Relaxed crystal structures

Li2Sr2Zn (C2/c), relaxed in r2SCAN+rVV10:
{"group": "C2/c", "cell": {"a": 11.332, "b": 7.188, "c": 7.946, "beta": 108.98}, "sites": [["Li", "8f", 0.079, 0.1084, 0.4512], ["Sr", "8f", 0.1697, 0.4168, 0.1497], ["Zn", "4e", 0, 0.7852, 0.25]]}

SrZn (Pnma), relaxed in r2SCAN+rVV10:
{"group": "Pnma", "cell": {"a": 8.783, "b": 4.554, "c": 6.169}, "sites": [["Sr", "4c", 0.1777, 0.25, 0.1041], ["Zn", "4c", 0.0243, 0.25, 0.5878]]}

Ca2Pt2Zn (Immm), relaxed in r2SCAN+rVV10:
{"group": "Immm", "cell": {"a": 4.208, "b": 5.659, "c": 8.643}, "sites": [["Ca", "4i", 0, 0, 0.302], ["Pt", "4g", 0, 0.259, 0], ["Zn", "2b", 0, 0.5, 0.5]]}

Ac3Mg2Zn9 (Immm), relaxed in r2SCAN+rVV10:
{"group": "Immm", "cell": {"a": 4.59, "b": 9.199, "c": 14.188}, "sites": [["Ac", "2a", 0, 0, 0], ["Ac", "4i", 0, 0, 0.2908], ["Mg", "4h", 0, 0.1819, 0.5], ["Zn", "2d", 0.5, 0, 0.5], ["Zn", "8l", 0, 0.2798, 0.1364], ["Zn", "8l", 0, 0.358, 0.3415]]}

Pr3Mg2Zn9 (Immm), relaxed in r2SCAN+rVV10:
{"group": "Immm", "cell": {"a": 4.491, "b": 8.871, "c": 13.695}, "sites": [["Pr", "2a", 0, 0, 0], ["Pr", "4i", 0, 0, 0.291], ["Mg", "4h", 0, 0.1861, 0.5], ["Zn", "2d", 0.5, 0, 0.5], ["Zn", "8l", 0, 0.2808, 0.1402], ["Zn", "8l", 0, 0.3596, 0.338]]}

Y3Ni2Zn9 (Immm), relaxed in r2SCAN+rVV10:
{"group": "Immm", "cell": {"a": 4.205, "b": 8.855, "c": 12.43}, "sites": [["Y", "2a", 0, 0, 0], ["Y", "4i", 0, 0, 0.3064], ["Ni", "4h", 0, 0.1888, 0.5], ["Zn", "2d", 0.5, 0, 0.5], ["Zn", "8l", 0, 0.2817, 0.124], ["Zn", "8l", 0, 0.357, 0.3388]]}

Y3Mg2Zn9 (Immm), relaxed in r2SCAN+rVV10:
{"group": "Immm", "cell": {"a": 4.387, "b": 8.774, "c": 13.261}, "sites": [["Y", "2a", 0, 0, 0], ["Y", "4i", 0, 0, 0.287], ["Mg", "4h", 0, 0.1857, 0.5], ["Zn", "2d", 0.5, 0, 0.5], ["Zn", "8l", 0, 0.2821, 0.1397], ["Zn", "8l", 0, 0.3598, 0.3368]]}

Li2Sr2Zn (Immm), relaxed in r2SCAN+rVV10:
{"group": "Immm", "cell": {"a": 10.533, "b": 5.887, "c": 4.871}, "sites": [["Sr", "4f", 0.1915, 0.5, 0], ["Zn", "2a", 0, 0, 0], ["Li", "4h", 0, 0.2322, 0.5]]}
